Relaxed point defects in GaTe (R3m)

Each is one defect in a periodic cell, named by the atoms that it adds and removes. Nearby atoms may have rearranged, and its site needn't be the most stable one. Unless it was free, the lattice is the bulk crystal's, which may come from another functional.

One interstitial H atom (Ga24HTe24, charge +1), relaxed in r2SCAN+rVV10:
49
Lattice="-8.1418 2.3503 -8.4602 -2.0355 -8.2262 -8.4602 -10.1773 1.1752 8.4602" pbc="T T T"
H -10.212 -5.838 -15.677
Ga -10.179 -5.864 -14.009
Te -8.062 -4.652 -13.156
Te -12.292 -4.661 -13.135
Te -4.157 -7.012 -9.747
Te -14.25 -3.531 -9.669
Te -10.186 -3.529 -9.681
Te -6.101 -3.522 -9.655
Te -8.158 -0.085 -9.727
Ga -16.264 -4.729 -8.418
Ga -12.211 -4.715 -8.421
Ga -8.148 -4.707 -8.418
Ga -4.052 -4.688 -8.417
Ga -14.258 -1.18 -8.417
Ga -10.22 -1.188 -8.42
Ga -16.254 -4.722 -5.996
Ga -12.209 -4.705 -5.999
Ga -8.146 -4.7 -5.998
Ga -4.058 -4.684 -5.995
Ga -14.255 -1.173 -5.996
Ga -10.212 -1.186 -5.998
Ga -6.08 -1.175 -6.003
Te -6.102 -3.52 -4.753
Te -8.141 -7.05 -4.747
Te -14.237 -3.521 -4.743
Te -10.181 -3.525 -4.74
Te -2.035 -3.518 -4.735
Te -8.146 -0.072 -4.699
Te -16.28 0.014 -4.736
Te -12.221 -0.003 -4.727
Te -4.07 -0.002 -4.731
Te -10.102 -5.827 -1.268
Te -4.091 -2.362 -1.239
Te -12.218 -2.347 -1.237
Te -8.145 -2.344 -1.219
Te -14.246 1.174 -1.241
Te -10.184 1.171 -1.225
Te -6.115 1.172 -1.218
Ga -10.185 -3.491 0.038
Ga -16.253 0.004 0.037
Ga -12.213 -0.004 0.034
Ga -8.15 0 0.04
Ga -4.092 -0.032 0.034
Ga -10.176 -3.488 2.46
Ga -12.21 0.004 2.461
Ga -8.141 0.004 2.462
Ga -4.089 -0.024 2.459
Te -10.174 1.177 3.72
Ga -10.182 1.18 8.033

One interstitial H atom (Ga24HTe24, charge -1), loosely relaxed in r2SCAN+rVV10:
49
Lattice="-8.1418 2.3503 -8.4602 -2.0355 -8.2262 -8.4602 -10.1773 1.1752 8.4602" pbc="T T T"
Te -12.165 -4.725 -13.235
Te -8.137 -4.677 -13.166
Te -4.186 -6.979 -9.709
Te -10.222 -3.507 -9.657
Te -6.161 -3.471 -9.66
Te -8.185 0.01 -9.723
Te -14.29 -3.522 -9.646
Ga -2.164 -8.154 -8.512
Ga -16.357 -4.68 -8.353
Ga -12.25 -4.686 -8.398
Ga -8.171 -4.673 -8.402
Ga -4.135 -4.65 -8.386
Ga -14.274 -1.177 -8.403
Ga -10.201 -1.139 -8.431
Ga -6.174 -1.093 -8.345
Ga -7.45 1.942 -6.326
Ga -4.091 -4.78 -5.96
Ga -12.225 -4.68 -5.971
Ga -8.143 -4.683 -5.971
Ga -14.254 -1.159 -5.977
Ga -10.189 -1.135 -6.003
Ga -16.274 -4.673 -5.931
Ga -6.131 -1.225 -5.925
Te -8.172 -7.034 -4.733
Te -6.1 -3.582 -4.686
Te -14.212 -3.483 -4.685
Te -10.188 -3.486 -4.744
Te -2.061 -3.525 -4.738
Te -16.306 0.013 -4.738
Te -12.227 0.037 -4.746
Te -8.153 -0.023 -4.703
Te -4.087 -0.001 -4.709
Te -10.197 -5.842 -1.249
Te -12.251 -2.324 -1.192
Te -8.176 -2.327 -1.186
Te -4.114 -2.319 -1.205
Te -14.295 1.201 -1.154
Te -10.221 1.192 -1.201
Te -6.163 1.202 -1.209
Ga -10.215 -3.525 0.046
Ga -12.245 0.02 0.071
Ga -8.182 0.026 0.061
Ga -4.133 0.031 0.078
H -16.342 2.358 1.485
Ga -10.203 -3.526 2.473
Ga -12.234 0.004 2.496
Ga -8.162 0.021 2.485
Ga -4.026 0.075 2.507
Te -10.198 1.194 3.745

One interstitial H atom (Ga24HTe24, atomic moments summing to 0.6 μB), relaxed in r2SCAN+rVV10:
49
Lattice="-8.1418 2.3503 -8.4602 -2.0355 -8.2262 -8.4602 -10.1773 1.1752 8.4602" pbc="T T T"
H -10.168 -5.853 -15.688
Ga -10.159 -5.849 -14.006
Te -12.304 -4.651 -13.027
Te -8.039 -4.623 -13.018
Te -4.195 -6.99 -9.855
Te -8.147 -0.151 -9.863
Te -10.192 -3.531 -9.675
Te -14.262 -3.537 -9.638
Te -6.078 -3.519 -9.626
Ga -4.06 -4.755 -8.412
Ga -16.331 -4.691 -8.411
Ga -12.211 -4.72 -8.424
Ga -8.142 -4.703 -8.424
Ga -14.256 -1.176 -8.414
Ga -10.162 -1.163 -8.442
Ga -6.134 -1.15 -8.425
Ga -16.315 -4.678 -5.973
Ga -12.207 -4.702 -6.005
Ga -8.145 -4.694 -5.999
Ga -4.068 -4.746 -5.983
Ga -14.244 -1.161 -5.996
Ga -10.151 -1.144 -6.003
Ga -6.136 -1.149 -5.995
Te -8.134 -7.055 -4.764
Te -14.238 -3.516 -4.764
Te -10.184 -3.508 -4.761
Te -6.096 -3.512 -4.77
Te -2.045 -3.524 -4.764
Te -4.088 0.004 -4.755
Te -16.274 0.016 -4.741
Te -12.203 0.008 -4.749
Te -8.145 -0.086 -4.596
Te -10.074 -5.812 -1.39
Te -12.223 -2.367 -1.202
Te -8.156 -2.352 -1.198
Te -4.08 -2.358 -1.224
Te -14.263 1.187 -1.209
Te -10.193 1.164 -1.223
Te -6.115 1.163 -1.197
Ga -10.186 -3.567 0.039
Ga -12.228 -0.008 0.033
Ga -8.158 -0.004 0.044
Ga -4.04 -0.004 0.025
Ga -10.17 -3.543 2.48
Ga -12.224 0.007 2.455
Ga -8.144 0.004 2.464
Ga -4.029 0.011 2.465
Te -10.183 1.18 3.712
Ga -10.188 1.155 7.996
